Relaxed structures: Fm-3m Ag(100) on P4/nmm SrTiN2(001)

9 cells of Ag(100) on 5 of SrTiN2(001), with [01-1] along [120]; the film is strained by +0.1% and +0.1% in the plane and −0.2% along its normal. The learned potential PET-MAD placed the film on the substrate, for up to three pairs of terminations. DFT then relaxed up to 6 Å on each side of the interface, with the rest of the substrate held and the rest of the film rigid, and the same atoms of each slab alone.

The interface (Ag54N60Sr30Ti30), relaxed in r2SCAN+rVV10:
174
Lattice="3.877 7.7541 0 -7.7541 3.877 0 0 0 48" pbc="T T F"
Sr -3.87 1.942 7.172
Sr 0.007 1.942 7.172
Sr -3.87 5.819 7.172
Sr 0.007 5.819 7.172
Sr -3.87 9.696 7.172
N -5.812 3.877 7.329
N -1.935 3.877 7.329
N -5.812 7.754 7.329
N -1.935 7.754 7.329
N 1.942 7.754 7.329
Ti -5.814 3.88 9.144
Ti -1.937 3.88 9.144
Ti 1.94 3.88 9.144
Ti -1.937 7.757 9.144
Ti 1.941 7.757 9.144
N -0.002 0.002 9.804
N -1.942 1.941 9.806
N -3.879 3.879 9.804
N -0.002 3.879 9.804
N -5.819 5.818 9.806
N -1.942 5.818 9.806
N 1.935 5.818 9.806
N -3.879 7.756 9.804
N -0.002 7.756 9.804
N -1.942 9.695 9.806
Ti -3.877 1.94 10.462
Ti 0 1.94 10.462
Ti -3.877 5.817 10.462
Ti 0 5.817 10.462
Ti -3.877 9.694 10.462
N -3.877 1.939 12.29
N 0 1.938 12.29
N -3.877 5.816 12.29
N 0 5.816 12.29
N -3.877 9.693 12.29
Sr -5.816 3.877 12.396
Sr -1.939 3.877 12.396
Sr 1.939 3.877 12.396
Sr -1.939 7.754 12.396
Sr 1.938 7.754 12.396
Sr -3.877 1.939 14.886
Sr 0 1.938 14.886
Sr -3.877 5.816 14.886
Sr 0 5.816 14.886
Sr -3.877 9.693 14.886
N -5.816 3.877 14.993
N -1.939 3.877 14.993
N 1.939 3.877 14.993
N -1.939 7.754 14.993
N 1.938 7.754 14.993
Ti -5.816 3.877 16.821
Ti -1.939 3.877 16.821
Ti 1.939 3.877 16.821
Ti -1.939 7.754 16.821
Ti 1.938 7.754 16.821
N 0 0 17.487
N -1.939 1.938 17.487
N -3.877 3.877 17.487
N 0 3.877 17.487
N -5.816 5.816 17.487
N -1.939 5.816 17.487
N 1.939 5.816 17.487
N -3.877 7.754 17.487
N 0 7.754 17.487
N -1.939 9.693 17.487
Ti -3.877 1.939 18.154
Ti 0 1.938 18.154
Ti -3.877 5.816 18.154
Ti 0 5.816 18.154
Ti -3.877 9.693 18.154
N -3.877 1.939 19.982
N 0 1.938 19.982
N -3.877 5.816 19.982
N 0 5.816 19.982
N -3.877 9.693 19.982
Sr -5.816 3.877 20.088
Sr -1.939 3.877 20.088
Sr 1.939 3.877 20.088
Sr -1.939 7.754 20.088
Sr 1.938 7.754 20.088
Sr -3.877 1.939 22.578
Sr 0 1.938 22.578
Sr -3.877 5.816 22.578
Sr 0 5.816 22.578
Sr -3.877 9.693 22.578
N -5.816 3.877 22.685
N -1.939 3.877 22.685
N 1.939 3.877 22.685
N -1.939 7.754 22.685
N 1.938 7.754 22.685
Ti -5.815 3.877 24.511
Ti -1.94 3.88 24.507
Ti 1.937 3.875 24.507
Ti -1.935 7.757 24.507
Ti 1.941 7.752 24.507
N -1.94 1.939 25.168
N -3.879 3.879 25.185
N -0.003 3.867 25.162
N -5.817 5.813 25.18
N -1.949 5.82 25.163
N 1.952 5.813 25.166
N -3.876 7.756 25.168
N 0.005 7.767 25.167
N -1.934 9.695 25.189
N -3.874 11.626 25.185
Ti -0.012 1.927 25.847
Ti -3.889 5.827 25.849
Ti 0.002 5.816 25.801
Ti -3.865 1.953 25.855
Ti -3.862 9.68 25.854
N 0.004 5.815 27.587
N -0.049 1.906 27.663
N -3.825 1.979 27.677
N -3.914 5.866 27.665
N -3.84 9.641 27.676
Sr -5.814 3.889 27.764
Sr -1.882 3.89 27.771
Sr 1.923 3.922 27.767
Sr -1.926 7.699 27.767
Sr 1.895 7.74 27.764
Ag -3.459 2.368 30.139
Ag -3.46 9.241 30.143
Ag -0.543 1.439 30.235
Ag -4.388 6.319 30.224
Ag 0.665 3.928 30.614
Ag -1.925 5.074 30.629
Ag 1.801 6.519 30.615
Ag -0.781 7.656 30.631
Ag -5.849 3.88 30.721
Ag -5.119 8.398 32.428
Ag 1.233 8.481 32.438
Ag -1.329 3.135 32.46
Ag -3.872 4.438 32.502
Ag -6.437 5.858 32.5
Ag -2.712 7.082 32.468
Ag -1.408 9.632 32.483
Ag -3.975 11.038 32.482
Ag -0.045 5.795 32.613
Ag -0.685 1.291 34.533
Ag -3.284 2.553 34.535
Ag -5.863 3.862 34.524
Ag 0.631 3.858 34.537
Ag -1.989 5.129 34.541
Ag -4.554 6.444 34.537
Ag 1.902 6.474 34.529
Ag -0.713 7.75 34.533
Ag -3.292 9.043 34.531
Ag -1.337 3.217 36.595
Ag -3.922 4.51 36.595
Ag -6.506 5.802 36.595
Ag -0.044 5.802 36.595
Ag -2.629 7.094 36.595
Ag -5.214 8.387 36.595
Ag 1.248 8.387 36.595
Ag -1.337 9.679 36.595
Ag -3.921 10.971 36.595
Ag -0.694 1.277 38.638
Ag -3.278 2.57 38.638
Ag -5.863 3.862 38.638
Ag 0.599 3.862 38.638
Ag -1.986 5.154 38.638
Ag -4.571 6.447 38.638
Ag 1.891 6.447 38.638
Ag -0.694 7.739 38.638
Ag -3.278 9.031 38.638
Ag -1.34 3.218 40.642
Ag -3.925 4.51 40.642
Ag -6.51 5.802 40.642
Ag -0.048 5.802 40.642
Ag -2.633 7.095 40.642
Ag -5.217 8.387 40.642
Ag 1.244 8.387 40.642
Ag -1.34 9.68 40.642
Ag -3.925 10.972 40.642

The strained slab of Fm-3m Ag(100) alone (Ag54), relaxed in r2SCAN+rVV10:
54
Lattice="3.877 7.7541 0 -7.7541 3.877 0 0 0 24" pbc="T T F"
Ag -0.685 1.279 6.941
Ag -3.27 2.571 6.941
Ag -5.854 3.864 6.941
Ag 0.607 3.864 6.941
Ag -1.977 5.156 6.941
Ag -4.562 6.449 6.941
Ag 1.9 6.449 6.941
Ag -0.685 7.741 6.941
Ag -3.27 9.033 6.941
Ag -1.331 3.217 8.925
Ag -3.916 4.51 8.925
Ag -6.5 5.802 8.925
Ag -0.038 5.802 8.925
Ag -2.623 7.094 8.925
Ag -5.208 8.387 8.925
Ag 1.254 8.387 8.925
Ag -1.331 9.679 8.925
Ag -3.916 10.971 8.925
Ag -0.684 1.278 10.958
Ag -3.269 2.571 10.958
Ag -5.853 3.863 10.958
Ag 0.608 3.863 10.958
Ag -1.976 5.155 10.958
Ag -4.561 6.448 10.958
Ag 1.901 6.448 10.958
Ag -0.684 7.74 10.958
Ag -3.269 9.032 10.958
Ag -1.33 3.216 13.016
Ag -3.914 4.509 13.016
Ag -6.499 5.801 13.016
Ag -0.037 5.801 13.016
Ag -2.622 7.093 13.016
Ag -5.207 8.386 13.016
Ag 1.255 8.386 13.016
Ag -1.329 9.678 13.016
Ag -3.914 10.97 13.016
Ag -0.686 1.276 15.059
Ag -3.271 2.569 15.059
Ag -5.856 3.861 15.059
Ag 0.606 3.861 15.059
Ag -1.979 5.154 15.059
Ag -4.564 6.446 15.059
Ag 1.898 6.446 15.059
Ag -0.686 7.738 15.059
Ag -3.271 9.031 15.059
Ag -1.333 3.217 17.064
Ag -3.918 4.509 17.064
Ag -6.502 5.801 17.064
Ag -0.041 5.801 17.064
Ag -2.625 7.094 17.064
Ag -5.21 8.386 17.064
Ag 1.252 8.386 17.064
Ag -1.333 9.679 17.064
Ag -3.918 10.971 17.064
